Relaxed point defects in Y2Mo3O12 (Pba2)

Each is one defect in a periodic cell, named by the atoms that it adds and removes. Nearby atoms may have rearranged, and its site needn't be the most stable one. Unless it was free, the lattice is the bulk crystal's, which may come from another functional.

One O vacancy (Mo12O47Y8, charge +2), loosely relaxed in r2SCAN:
67
Lattice="10.3194 0 0 0 10.3525 0 0 0 10.6012" pbc="T T T"
Y 5.118 7.11 0.01
O 6.435 1.31 0.172
O 9.036 6.364 0.174
O 1.429 6.578 0.23
O 3.667 1.58 0.262
O 8.827 3.447 0.444
O 3.836 5.079 0.446
O 6.472 5.135 0.419
O 3.846 9.033 0.448
O 1.281 0.021 0.533
O 9.023 0.046 0.485
O 1.291 3.653 0.519
O 6.672 8.762 0.471
Mo 8.196 5.033 0.924
Mo 3.025 0.12 1.003
Mo 2.12 5.158 0.976
Mo 7.28 10.33 0.951
O 5.3 3.125 2.25
O 10.214 8.209 2.197
O 4.986 7.1 2.289
O 7.161 0.116 2.693
O 3.132 0.291 2.747
O 8.314 5.186 2.66
O 2.05 5.398 2.708
Mo 0.049 8.168 3.94
Mo 5.166 3.022 3.997
Mo 5.183 7.301 4.009
O 0.126 3.752 4.18
O 1.61 8.821 4.405
O 5.114 9.048 4.441
O 5.225 1.315 4.543
O 3.604 3.641 4.523
O 10.296 6.453 4.539
O 6.783 6.746 4.467
O 9.038 9.063 4.642
O 8.868 1.524 4.745
O 6.513 3.876 4.77
O 3.908 6.428 4.834
Y 8.35 5.224 4.91
Y 1.986 5.228 4.958
Y 3.247 10.349 5.008
Y 7.107 10.281 4.953
O 1.211 1.239 5.165
Mo 10.25 2.422 5.29
O 1.446 3.523 6.528
O 8.968 3.415 6.562
O 6.992 8.848 6.662
O 3.276 8.965 6.735
O 6.972 1.325 6.791
O 3.454 1.435 6.789
O 8.358 6.299 6.834
O 1.839 6.457 6.812
Mo 7.81 2.499 7.737
Mo 2.534 2.587 7.702
Mo 7.682 7.656 7.764
Mo 2.542 7.757 7.789
O 1.402 1.752 8.749
O 6.676 3.42 8.682
O 3.656 3.503 8.672
O 8.925 1.657 8.768
O 6.44 7.025 8.819
O 8.889 8.438 8.776
O 1.319 8.546 8.779
O 3.737 7.075 8.874
Y 0.026 1.854 10.498
Y 5.175 3.24 10.506
Y 10.273 8.342 10.521

One O vacancy (Mo12O47Y8, charge +1, atomic moments summing to 0.8 μB), loosely relaxed in r2SCAN:
67
Lattice="10.3194 0 0 0 10.3525 0 0 0 10.6012" pbc="T T T"
Y 5.123 7.097 0.005
O 6.449 1.315 0.172
O 3.689 1.552 0.237
O 9.033 6.38 0.167
O 1.425 6.58 0.239
O 3.834 5.083 0.447
O 6.473 5.142 0.433
O 3.832 9.001 0.396
O 1.281 0.021 0.529
O 9.024 0.047 0.485
O 8.835 3.461 0.461
O 1.293 3.649 0.495
O 6.66 8.77 0.464
Mo 8.2 5.047 0.929
Mo 3.033 0.097 0.97
Mo 2.115 5.151 0.972
Mo 7.283 10.332 0.954
O 5.28 3.114 2.209
O 10.196 8.243 2.175
O 5.013 7.101 2.281
O 7.156 0.118 2.692
O 3.182 0.243 2.707
O 8.325 5.21 2.659
O 2.025 5.358 2.702
Mo 0.034 8.219 3.924
Mo 5.158 3.024 3.961
Mo 5.184 7.284 4.016
O 1.594 8.872 4.394
O 5.212 1.317 4.516
O 3.608 3.659 4.493
O 0.051 3.916 4.458
O 10.296 6.527 4.528
O 6.758 6.695 4.505
O 5.133 9.033 4.452
O 9.002 9.071 4.636
O 6.508 3.881 4.701
O 8.834 1.459 4.821
O 3.871 6.438 4.808
Y 8.417 5.172 4.937
O 1.334 1.285 4.994
Y 1.917 5.183 4.972
Y 3.266 10.344 4.989
Y 7.1 10.316 4.983
Mo 10.272 2.31 5.343
O 1.557 3.508 6.581
O 8.791 3.495 6.568
O 3.272 8.93 6.715
O 6.979 8.856 6.681
O 6.889 1.318 6.823
O 3.48 1.373 6.801
O 1.806 6.449 6.82
O 8.407 6.355 6.83
Mo 2.581 2.541 7.727
Mo 7.773 2.51 7.723
Mo 2.542 7.736 7.782
Mo 7.695 7.674 7.771
O 6.657 3.435 8.702
O 3.711 3.47 8.688
O 1.44 1.721 8.783
O 8.932 1.695 8.753
O 6.464 7.011 8.828
O 1.338 8.541 8.786
O 8.893 8.477 8.785
O 3.751 7.044 8.852
Y 0.011 1.855 10.462
Y 5.187 3.241 10.488
Y 10.278 8.35 10.519

One Y vacancy (Mo12O48Y7, charge -3), loosely relaxed in r2SCAN:
67
Lattice="10.3194 0 0 0 10.3525 0 0 0 10.6012" pbc="T T T"
Y 5.221 3.236 0.015
Y 4.99 7.089 0.061
Y 10.274 8.394 0.081
O 6.273 1.081 0.205
O 9.166 6.316 0.302
O 4 9.233 0.289
O 8.7 3.436 0.42
O 8.966 0.06 0.464
O 3.839 5.062 0.53
O 6.475 5.248 0.451
O 1.592 6.895 0.498
O 6.764 8.577 0.457
O 3.535 1.775 0.582
O 1.312 10.293 0.724
Mo 2.047 5.209 0.856
Mo 8.185 5.02 0.971
Mo 7.249 10.185 0.956
Mo 3.058 0.153 1.057
O 0.235 2.117 2.227
O 5.713 3.074 2.222
O 4.872 7.187 2.324
O 9.988 8.448 2.322
O 1.753 4.955 2.496
O 8.288 5.032 2.705
O 7.097 10.22 2.697
O 3.304 0.084 2.78
Mo 10.245 2.164 3.972
Mo 5.291 3.033 3.953
Mo 5.321 7.352 4.046
O 3.689 3.531 4.148
Mo 0.012 8.289 4.056
O 8.624 1.54 4.307
O 7.033 6.969 4.294
O 1.664 8.785 4.403
O 10.193 3.817 4.518
O 10.076 6.623 4.488
O 5.326 1.329 4.582
O 5.116 9.073 4.599
O 1.184 1.224 4.786
O 6.438 4.068 4.835
Y 8.432 5.186 5.011
O 4.366 6.355 5.015
O 9.16 9.263 4.953
Y 7.113 10.288 5.014
Y 3.212 0.07 5.062
O 3.344 1.589 6.646
O 7.111 1.278 6.813
O 8.551 3.733 6.772
O 6.919 8.911 6.813
O 3.193 9.087 6.816
O 8.33 6.442 6.87
O 1.438 6.849 7.063
O 1.554 3.741 7.243
Mo 7.853 2.522 7.813
Mo 2.588 2.584 7.921
Mo 7.629 7.696 7.868
Mo 2.41 7.931 7.932
O 9.134 1.789 8.775
O 6.669 3.26 8.892
O 3.891 3.359 8.866
O 6.365 6.993 8.863
O 3.609 7.055 8.937
O 8.855 8.416 8.919
O 1.641 1.54 9.025
O 1.329 8.827 9.025
Y 0.118 1.921 10.591
O 1.146 3.971 10.554

One Y vacancy (Mo12O48Y7, charge -2, atomic moments summing to 0.8 μB), loosely relaxed in r2SCAN:
67
Lattice="10.3194 0 0 0 10.3525 0 0 0 10.6012" pbc="T T T"
Y 0.088 1.92 0.005
Y 5.233 3.231 0.03
Y 5.005 7.087 0.078
Y 10.253 8.388 0.102
O 6.267 1.079 0.222
O 3.997 9.227 0.237
O 9.171 6.315 0.338
O 8.695 3.433 0.433
O 8.966 0.056 0.481
O 3.53 1.769 0.535
O 3.834 5.054 0.498
O 6.476 5.246 0.478
O 1.598 6.896 0.458
O 6.766 8.573 0.481
O 1.311 10.29 0.683
Mo 2.042 5.207 0.83
Mo 3.06 0.145 1.009
Mo 8.187 5.016 0.997
Mo 7.247 10.185 0.973
O 0.244 2.126 2.237
O 5.691 3.077 2.235
O 4.864 7.177 2.331
O 10.02 8.448 2.345
O 1.752 4.951 2.47
O 3.313 0.067 2.73
O 8.302 5.01 2.731
O 7.101 10.228 2.713
Mo 10.265 2.172 3.981
Mo 5.281 3.032 3.967
Mo 5.321 7.343 4.049
Mo 0.032 8.287 4.077
O 3.674 3.518 4.181
O 8.655 1.539 4.323
O 7.031 6.957 4.3
O 1.694 8.785 4.431
O 10.222 3.822 4.545
O 10.089 6.625 4.517
O 5.317 1.322 4.589
O 5.12 9.069 4.598
O 1.222 1.23 4.785
O 6.428 4.059 4.848
Y 3.239 0.066 4.974
Y 8.421 5.185 5.03
O 4.361 6.358 5.024
O 9.183 9.265 4.964
Y 7.123 10.286 5.022
O 3.292 1.595 6.612
O 7.103 1.283 6.811
O 8.549 3.733 6.782
O 6.922 8.91 6.815
O 3.187 9.14 6.799
O 8.334 6.446 6.883
O 1.47 6.855 7.035
O 1.544 3.779 7.232
Mo 7.844 2.522 7.819
Mo 2.562 2.598 7.928
Mo 7.624 7.696 7.879
Mo 2.418 7.945 7.926
O 9.125 1.788 8.781
O 3.871 3.354 8.844
O 6.652 3.256 8.895
O 6.35 6.992 8.865
O 3.604 7.07 8.922
O 8.849 8.41 8.935
O 1.621 1.546 8.998
O 1.312 8.823 8.996
O 1.146 3.966 10.524

One interstitial O atom (Mo12O49Y8, charge -2), loosely relaxed in r2SCAN:
69
Lattice="10.3194 0 0 0 10.3525 0 0 0 10.6012" pbc="T T T"
Y 0.148 1.775 0.089
Y 0.081 8.6 0.071
O 3.612 1.623 0.252
O 1.395 6.672 0.272
O 3.575 8.795 0.307
O 6.641 8.786 0.284
O 6.633 1.503 0.351
O 8.928 3.661 0.379
O 8.906 0.013 0.516
O 1.341 3.791 0.466
O 3.839 5.183 0.503
O 6.475 5.189 0.493
O 9.006 6.547 0.49
O 1.38 10.348 0.478
Mo 8.193 5.104 1.039
Mo 2.114 5.259 1.006
Mo 3.371 0.055 1.137
Mo 7.141 10.302 1.07
O 5.095 0.006 1.634
O 5.297 3.23 2.323
O 5.049 7.172 2.319
O 0.118 1.982 2.4
O 10.224 8.377 2.371
O 2.798 0.235 2.834
O 8.273 4.977 2.805
O 1.993 5.43 2.759
O 7.386 10.14 2.822
Mo 5.084 3.068 4.048
Mo 5.234 7.325 4.048
Mo 10.218 2.139 4.12
Mo 0.067 8.238 4.101
O 5.232 1.34 4.527
O 8.574 1.68 4.526
O 3.453 3.577 4.455
O 6.853 6.813 4.499
O 5.08 9.053 4.532
O 0.072 3.876 4.569
O 10.215 6.504 4.565
O 1.69 8.706 4.56
O 3.991 6.366 4.838
O 6.31 4.022 4.873
O 9.165 9.212 4.907
Y 3.181 0.083 4.998
O 1.093 1.179 4.978
Y 1.929 5.259 5.013
Y 7.102 10.307 5.036
Y 8.371 5.12 5.055
O 3.389 1.523 6.722
O 1.77 6.695 6.697
O 8.573 3.68 6.767
O 1.857 3.936 6.789
O 8.49 6.457 6.84
O 6.986 8.877 6.771
O 3.342 9.091 6.801
O 7.051 1.27 6.857
Mo 2.632 2.708 7.792
Mo 7.741 7.698 7.849
Mo 2.564 7.845 7.778
Mo 7.818 2.508 7.853
O 1.426 1.958 8.812
O 6.602 3.317 8.83
O 3.858 3.498 8.769
O 6.497 6.937 8.822
O 3.753 6.993 8.754
O 1.337 8.584 8.773
O 9.04 1.773 8.869
O 8.942 8.449 8.884
Y 5.175 3.212 10.591
Y 5.082 7.161 10.584

One interstitial O atom (Mo12O49Y8, charge -1, atomic moments summing to 0.8 μB), loosely relaxed in r2SCAN:
69
Lattice="10.3194 0 0 0 10.3525 0 0 0 10.6012" pbc="T T T"
Y 5.227 3.269 -0.001
Y 10.299 8.51 0.039
Y 0.085 1.852 0.074
O 6.532 1.413 0.343
O 1.457 6.741 0.331
O 6.769 8.7 0.25
O 3.688 8.923 0.287
O 3.589 1.723 0.395
O 8.885 3.606 0.389
O 1.302 3.848 0.442
O 9.054 6.505 0.437
O 8.932 0.043 0.517
O 3.855 5.18 0.509
O 6.494 5.206 0.498
O 1.417 10.301 0.517
Mo 8.212 5.093 1.028
Mo 2.131 5.278 1.016
Mo 7.164 10.251 1.017
Mo 3.179 0.179 1.139
O 5.009 10.069 1.544
O 5.33 3.207 2.325
O 5.037 7.156 2.313
O 10.183 8.368 2.337
O 0.162 1.964 2.383
O 8.305 4.999 2.782
O 2.009 5.402 2.766
O 7.296 10.15 2.776
O 2.873 0.454 2.858
Mo 5.224 7.321 4.043
Mo 10.238 2.132 4.107
Mo 5.103 3.063 4.053
Mo 0.078 8.243 4.067
O 8.592 1.662 4.487
O 3.476 3.578 4.468
O 6.846 6.81 4.485
O 1.709 8.749 4.473
O 5.062 9.05 4.53
O 5.242 1.336 4.55
O 0.079 3.869 4.56
O 10.246 6.516 4.558
O 3.985 6.364 4.839
O 6.333 4.018 4.866
O 9.17 9.208 4.872
O 1.103 1.183 4.987
Y 8.382 5.127 5.047
Y 1.942 5.249 5.034
Y 7.103 10.3 5.028
Y 3.198 0.098 5.052
O 1.773 6.697 6.727
O 6.954 8.86 6.746
O 7.062 1.261 6.846
O 3.397 1.524 6.768
O 8.577 3.676 6.752
O 1.856 3.928 6.83
O 8.486 6.453 6.824
O 3.302 9.103 6.835
Mo 7.823 2.507 7.834
Mo 2.631 2.702 7.832
Mo 7.706 7.68 7.821
Mo 2.534 7.858 7.815
O 6.62 3.314 8.834
O 3.864 3.469 8.818
O 6.467 6.901 8.789
O 3.723 7.041 8.823
O 1.299 8.599 8.814
O 9.048 1.778 8.858
O 1.453 1.926 8.88
O 8.897 8.441 8.866
Y 5.117 7.16 10.593

One interstitial Y atom (Mo12O48Y9, charge +3), loosely relaxed in r2SCAN:
69
Lattice="10.3194 0 0 0 10.3525 0 0 0 10.6012" pbc="T T T"
Y 10.281 2.007 0.025
Y 5.074 6.992 0.08
Y 10.273 8.385 0.054
Y 5.285 3.261 0.154
O 1.053 4.053 0.295
O 9.159 6.358 0.352
O 1.303 0.033 0.47
O 8.918 0.048 0.475
O 8.592 3.459 0.455
O 3.803 4.996 0.459
O 1.652 6.907 0.516
O 6.675 8.648 0.562
O 6.453 5.297 0.68
O 3.401 1.911 0.789
Mo 3.04 0.212 0.855
Mo 7.19 10.277 0.924
Mo 2.084 5.277 1.007
Mo 8.212 5.063 1.059
O 4.697 7.326 2.24
O 0.011 2.119 2.318
O 5.6 3.046 2.329
O 10.107 8.373 2.363
O 3.331 10.045 2.502
O 7.016 0.205 2.64
O 1.962 5.229 2.745
O 8.462 5.003 2.781
Mo 5.143 7.328 3.945
Mo 5.181 3.022 4.04
Mo 0.001 2.164 4.065
Mo 10.24 8.234 4.101
O 6.71 6.617 4.204
O 3.604 3.694 4.348
O 1.426 1.3 4.626
O 5.132 1.298 4.599
O 10.248 6.511 4.591
O 1.476 8.867 4.644
O 5.205 9.028 4.571
O 8.8 1.502 4.686
O 0.107 3.851 4.68
O 3.89 6.479 4.814
O 8.846 9.03 4.84
O 6.435 3.875 4.903
Y 3.21 10.252 4.853
Y 7.078 0.073 5.032
Y 1.98 5.227 5.036
Y 8.359 5.176 5.029
O 1.863 6.744 6.723
O 8.161 6.722 6.66
O 3.298 1.179 6.777
O 8.497 3.787 6.788
O 2.4 3.973 6.934
O 6.623 1.462 7.05
O 3.637 9.083 7.083
O 6.641 9.245 7.161
Mo 2.74 2.516 7.824
Mo 7.69 2.697 7.886
Mo 2.592 7.819 7.888
Mo 7.549 7.82 7.87
Y 5.024 0.227 8.23
O 8.906 1.862 8.823
O 1.392 2.033 8.81
O 1.325 8.56 8.841
O 4.201 2.483 8.872
O 6.403 6.98 8.879
O 8.832 8.408 8.898
O 6.676 3.612 8.976
O 3.619 6.911 8.977
O 4.012 9.702 10.179
O 6.221 1.038 10.465

One interstitial Y atom (Mo12O48Y9, charge +2, atomic moments summing to 0.9 μB), loosely relaxed in r2SCAN:
69
Lattice="10.3194 0 0 0 10.3525 0 0 0 10.6012" pbc="T T T"
Y 10.295 1.992 0.022
Y 5.224 3.229 0.074
Y 5.057 7.017 0.08
Y 10.263 8.397 0.057
O 1.036 4.065 0.315
O 9.141 6.367 0.325
O 8.605 3.473 0.445
O 1.296 0 0.507
O 8.93 0.038 0.477
O 3.789 5.006 0.458
O 1.636 6.918 0.518
O 6.44 5.309 0.635
O 6.676 8.639 0.588
O 3.372 1.911 0.848
Mo 3.034 0.203 0.893
Mo 8.191 5.071 1.033
Mo 2.074 5.288 1.011
Mo 7.209 10.264 0.958
O 0.013 2.103 2.324
O 5.636 3.058 2.268
O 4.683 7.322 2.252
O 10.111 8.377 2.371
O 3.325 10.044 2.54
O 7.065 0.174 2.68
O 1.96 5.25 2.748
O 8.431 5.037 2.761
Mo 5.21 3.03 3.975
Mo 5.13 7.346 3.96
Mo 10.318 2.171 4.07
Mo 10.254 8.244 4.112
O 6.702 6.646 4.218
O 3.633 3.709 4.255
O 5.164 1.31 4.528
O 0.087 3.871 4.648
O 10.253 6.52 4.595
O 5.195 9.04 4.586
O 1.422 1.326 4.656
O 8.801 1.51 4.697
O 1.482 8.888 4.657
O 3.891 6.489 4.84
O 6.461 3.886 4.853
O 8.861 9.04 4.856
Y 3.223 10.307 4.938
Y 7.077 0.079 5.049
Y 1.996 5.208 5.043
Y 8.36 5.189 5.016
O 1.816 6.716 6.734
O 8.157 6.709 6.67
O 3.473 1.169 6.779
O 8.516 3.797 6.772
O 2.414 3.957 6.829
O 6.673 1.455 7.023
O 3.589 9.032 7.071
O 6.656 9.236 7.111
Mo 2.68 2.53 7.835
Mo 7.705 2.699 7.867
Mo 2.559 7.79 7.891
Mo 7.539 7.831 7.859
Y 4.958 0.279 8.212
O 8.908 1.867 8.822
O 1.299 8.553 8.843
O 1.391 1.972 8.894
O 4.258 2.292 8.891
O 6.68 3.612 8.949
O 6.372 7.016 8.87
O 8.815 8.428 8.894
O 3.595 6.894 8.986
O 4.015 9.677 10.24
O 6.249 1.05 10.553

One interstitial Mo atom (Mo13O48Y8, charge +6), loosely relaxed in r2SCAN:
69
Lattice="10.3194 0 0 0 10.3525 0 0 0 10.6012" pbc="T T T"
Y 4.965 3.204 0.003
O 6.524 5.043 0.348
O 4.162 9.179 0.325
O 6.137 1.18 0.365
O 8.922 3.328 0.404
O 1.253 4.044 0.431
O 3.785 5.32 0.351
O 1.388 7.037 0.38
O 9.035 0.362 0.487
O 3.168 1.652 0.522
O 9.057 6.318 0.451
Y 9.927 8.398 0.535
O 7.144 8.712 0.514
O 1.272 10.007 0.484
Y 0.382 1.968 0.557
Mo 2.098 5.504 0.948
Mo 7.319 0.058 0.997
Mo 8.206 4.86 0.963
Mo 2.993 10.301 0.983
O 5.161 3.316 2.214
O 5.171 7.063 2.207
O 7.297 0.068 2.74
O 8.245 4.812 2.713
O 2.045 5.551 2.698
O 3.031 10.265 2.724
O 0.479 1.712 2.867
O 9.844 8.655 2.863
Mo 4.97 3.097 3.926
Mo 5.346 7.266 3.924
O 5.118 1.323 4.286
O 5.196 9.037 4.296
O 3.319 3.498 4.382
O 6.99 6.857 4.395
Mo 10.21 2.091 4.474
Mo 0.107 8.268 4.467
O 8.528 1.728 4.562
O 1.791 8.62 4.55
O 0.026 3.826 4.697
O 6.195 4.039 4.747
O 4.111 6.317 4.723
O 10.283 6.536 4.681
Y 6.886 0.103 4.883
Y 2.067 5.25 4.943
Y 3.424 10.258 4.874
Y 8.242 5.104 4.957
O 0.642 1.085 5.885
O 9.695 9.275 5.903
O 3.317 1.349 6.608
O 6.395 1.555 6.597
O 3.914 8.804 6.591
O 7.018 9.015 6.62
O 1.843 3.75 6.738
O 8.491 6.611 6.742
O 8.199 3.724 6.771
O 2.113 6.631 6.755
Mo 0 10.347 7.482
Mo 7.478 2.408 7.631
Mo 2.839 7.939 7.624
Mo 2.409 2.402 7.65
Mo 7.918 7.953 7.661
O 8.85 1.07 7.796
O 1.469 9.273 7.805
O 0.979 1.358 8.479
O 9.344 8.991 8.509
O 3.49 3.028 8.839
O 6.831 7.319 8.838
O 6.584 3.006 8.978
O 3.742 7.327 8.959
Y 5.349 7.156 10.598

One interstitial Mo atom (Mo13O48Y8, charge +5, atomic moments summing to 0.9 μB), loosely relaxed in r2SCAN:
69
Lattice="10.3194 0 0 0 10.3525 0 0 0 10.6012" pbc="T T T"
Y 4.975 3.197 0.007
Y 5.342 7.16 0.004
O 6.138 1.171 0.424
Y 0.408 1.949 0.38
O 8.934 3.335 0.377
O 1.263 4.046 0.4
O 6.523 5.029 0.355
O 3.793 5.329 0.357
O 9.054 6.311 0.414
O 1.383 7.024 0.368
Y 9.909 8.408 0.379
O 4.176 9.186 0.414
O 9.03 0.364 0.479
O 3.169 1.648 0.537
O 7.146 8.711 0.537
O 1.285 9.994 0.479
Mo 2.097 5.5 0.944
Mo 7.332 0.05 1.034
Mo 8.216 4.857 0.951
Mo 2.984 10.307 1.03
O 5.147 3.295 2.222
O 5.174 7.068 2.219
O 8.266 4.826 2.703
O 2.038 5.527 2.696
O 7.324 0.044 2.779
O 0.451 1.738 2.784
O 9.865 8.621 2.783
O 2.997 10.307 2.775
Mo 4.981 3.086 3.939
Mo 5.333 7.273 3.937
O 5.128 1.316 4.314
O 5.185 9.043 4.314
Mo 10.225 2.089 4.407
O 3.336 3.501 4.407
O 6.975 6.856 4.411
Mo 0.091 8.268 4.406
O 8.547 1.705 4.568
O 1.769 8.651 4.566
O 0.033 3.828 4.664
O 6.219 4.036 4.731
O 4.091 6.322 4.722
O 10.28 6.529 4.662
Y 6.909 0.075 4.931
Y 3.403 10.283 4.93
Y 8.271 5.126 4.966
Y 2.04 5.232 4.961
O 0.714 1.109 5.795
O 9.605 9.247 5.796
O 6.38 1.575 6.596
O 3.934 8.783 6.595
O 3.296 1.325 6.691
O 7.022 9.033 6.69
O 8.185 3.744 6.781
O 1.833 3.758 6.755
O 2.129 6.614 6.777
O 8.486 6.6 6.757
Mo 0 0.003 7.343
Mo 7.495 2.397 7.62
Mo 2.821 7.958 7.619
O 8.861 1.059 7.725
Mo 2.395 2.426 7.712
Mo 7.923 7.934 7.712
O 1.457 9.299 7.728
O 0.996 1.484 8.583
O 9.321 8.874 8.585
O 3.506 3.081 8.877
O 6.814 7.279 8.877
O 6.627 2.944 9.009
O 3.691 7.405 9.003

O in place of one Y atom (Mo12O49Y7, charge +1), loosely relaxed in r2SCAN:
68
Lattice="10.3194 0 0 0 10.3525 0 0 0 10.6012" pbc="T T T"
Y 4.773 7.384 0.001
Y 5.236 3.129 0.117
Y 10.243 8.456 0.108
O 6.322 1.179 0.303
O 9.302 6.18 0.36
O 3.908 5.114 0.502
O 3.407 1.888 0.553
O 7.623 3.982 0.593
O 0.903 4.426 0.634
O 6.532 8.62 0.614
O 8.855 10.188 0.619
O 1.91 7.091 0.664
O 1.289 10.184 0.79
Mo 2.989 0.216 0.976
Mo 7.172 10.181 1.098
Mo 9.122 4.647 1.188
Mo 2.247 5.454 1.176
O 9.818 2.821 2.106
O 4.682 7.217 2.326
O 5.288 3.241 2.393
O 9.962 8.176 2.364
O 3.449 0.009 2.658
O 8.715 5.177 2.781
O 7.068 10.275 2.849
O 2.167 5.414 2.917
Mo 10.126 2.331 3.803
Mo 5.109 7.337 4.033
O 1.245 1.359 4.056
Mo 5.147 3.09 4.133
Mo 10.287 8.211 4.075
O 6.748 6.754 4.318
O 1.572 8.85 4.378
O 8.704 1.562 4.47
O 5.244 1.367 4.631
O 3.582 3.679 4.644
O 5.062 9.044 4.603
O 0.022 3.866 4.7
O 10.251 6.509 4.66
Y 3.152 0.087 4.873
O 6.47 3.979 4.886
O 9.02 9.115 4.897
O 3.931 6.441 4.966
Y 8.337 5.25 5.074
Y 7.058 10.258 5.084
Y 1.931 5.258 5.177
O 3.241 1.566 6.563
O 1.604 6.779 6.748
O 8.546 3.664 6.794
O 3.082 9.223 6.762
O 7.122 1.294 6.925
O 8.223 6.402 6.932
O 6.844 8.886 6.926
O 1.84 3.992 7.037
Mo 2.625 2.616 7.823
Mo 2.376 7.973 7.783
Mo 7.844 2.535 7.88
Mo 7.516 7.641 7.981
O 9.187 1.153 8.694
O 1.458 1.633 8.717
O 3.588 7.142 8.747
O 6.604 3.295 8.793
O 3.938 3.17 8.851
O 1.179 8.648 8.876
O 6.294 6.906 9.026
O 8.747 8.338 9.01
O 9.382 3.153 9.531
O 9.9 1.943 9.577
O 3.906 9.413 10.595

O in place of one Y atom (Mo12O49Y7, charge -1), loosely relaxed in r2SCAN:
68
Lattice="10.3194 0 0 0 10.3525 0 0 0 10.6012" pbc="T T T"
Y 5.071 7.129 0.006
Y 10.262 8.474 0.032
Y 5.2 3.232 0.106
O 8.669 3.646 0.116
O 1.178 4.325 0.124
O 4.035 9.217 0.314
O 6.361 1.229 0.387
O 3.527 1.721 0.362
O 9.16 6.462 0.356
O 6.691 8.634 0.45
O 3.874 5.135 0.494
O 6.471 5.267 0.525
O 8.919 10.267 0.545
O 1.713 7.072 0.576
O 1.404 10.109 0.67
Mo 8.233 5.073 0.941
Mo 3.062 0.145 1.032
Mo 2.141 5.413 0.998
Mo 7.253 10.195 1.047
O 4.837 7.236 2.303
O 5.326 3.15 2.394
O 10.008 8.352 2.353
O 0.28 2.011 2.536
O 8.4 4.835 2.704
O 3.302 0.234 2.791
O 1.946 5.206 2.76
O 7.139 10.15 2.814
Mo 5.188 7.306 4.014
Mo 0.038 8.235 4.048
Mo 5.124 3.034 4.13
Mo 10.295 2.114 4.193
O 6.828 6.744 4.315
O 1.684 8.764 4.377
O 10.245 6.501 4.53
O 8.633 1.587 4.553
O 3.509 3.545 4.582
O 5.084 9.006 4.591
O 5.268 1.327 4.684
O 0.069 3.863 4.725
O 3.986 6.33 4.844
O 6.368 3.989 4.917
Y 8.4 5.109 4.939
O 9.149 9.164 4.925
Y 3.207 0.056 5.008
O 1.228 1.174 5.044
Y 1.92 5.221 4.971
Y 7.136 10.295 5.03
O 1.771 6.658 6.686
O 8.381 6.439 6.75
O 6.913 8.895 6.759
O 3.239 9.116 6.821
O 3.395 1.513 6.86
O 8.517 3.703 6.855
O 1.883 3.888 6.878
O 7.15 1.273 6.96
Mo 7.654 7.668 7.791
Mo 2.489 7.839 7.782
Mo 7.887 2.502 7.925
Mo 2.574 2.653 7.87
O 9.318 1.514 8.731
O 1.261 1.609 8.796
O 6.409 6.932 8.786
O 3.671 7.071 8.832
O 8.843 8.418 8.834
O 1.236 8.541 8.776
O 6.616 3.197 8.9
O 3.782 3.397 8.87
O 0.09 2.258 9.303

O in place of one Y atom (Mo12O49Y7, charge -3), loosely relaxed in r2SCAN:
68
Lattice="10.3194 0 0 0 10.3525 0 0 0 10.6012" pbc="T T T"
O 6.302 0.986 0.053
Y 0.012 1.857 0.106
O 9.134 6.253 0.08
Y 5.028 7.068 0.136
O 1.573 6.674 0.274
O 4.001 9.143 0.339
O 6.444 5.212 0.398
O 8.976 10.326 0.393
O 8.676 3.397 0.46
O 3.611 1.687 0.556
O 3.801 4.991 0.688
O 6.766 8.534 0.7
O 1.326 10.26 0.693
O 1.129 3.864 0.821
Mo 8.174 5.031 0.894
Mo 7.27 10.192 0.964
Mo 3.069 0.092 1.07
Mo 2.091 5.281 1.171
O 5.911 2.92 2.101
O 9.959 8.165 2.138
O 10.301 1.722 2.349
O 4.819 7.013 2.379
O 8.31 5.221 2.608
O 7.151 0.186 2.671
O 3.289 0.04 2.791
O 1.802 5.819 2.887
O 1.939 7.199 3.299
O 3.739 3.631 3.71
Mo 5.312 2.986 3.776
Mo 0.016 8.16 3.896
Mo 10.301 2.088 4.081
Mo 5.244 7.277 4.1
O 10.089 3.817 4.257
O 6.929 6.839 4.361
O 8.92 9.061 4.507
O 1.342 9.194 4.498
O 5.228 1.352 4.558
O 5.116 9.046 4.551
O 6.433 4.009 4.689
O 10.026 6.613 4.675
O 8.874 1.359 4.828
O 1.505 1.559 4.788
Y 8.409 5.167 4.987
Y 7.101 10.28 4.996
O 4.295 6.341 5.141
Y 3.193 10.34 5.098
O 8.551 3.624 6.689
O 3.204 8.816 6.712
O 6.976 8.843 6.72
O 6.996 1.218 6.87
O 3.339 1.298 6.898
O 1.76 3.67 6.993
O 8.212 6.284 6.955
O 1.421 6.639 7.282
Mo 7.841 2.463 7.785
Mo 7.642 7.675 7.848
Mo 2.634 2.566 7.932
Mo 2.466 7.786 7.966
O 9.106 1.752 8.789
O 3.936 3.408 8.824
O 8.938 8.422 8.795
O 6.712 3.292 8.861
O 6.38 7.166 8.949
O 3.682 6.965 9
O 1.457 8.814 9.021
O 1.537 1.859 9.157
Y 5.266 3.166 10.558
Y 10.28 8.357 10.578
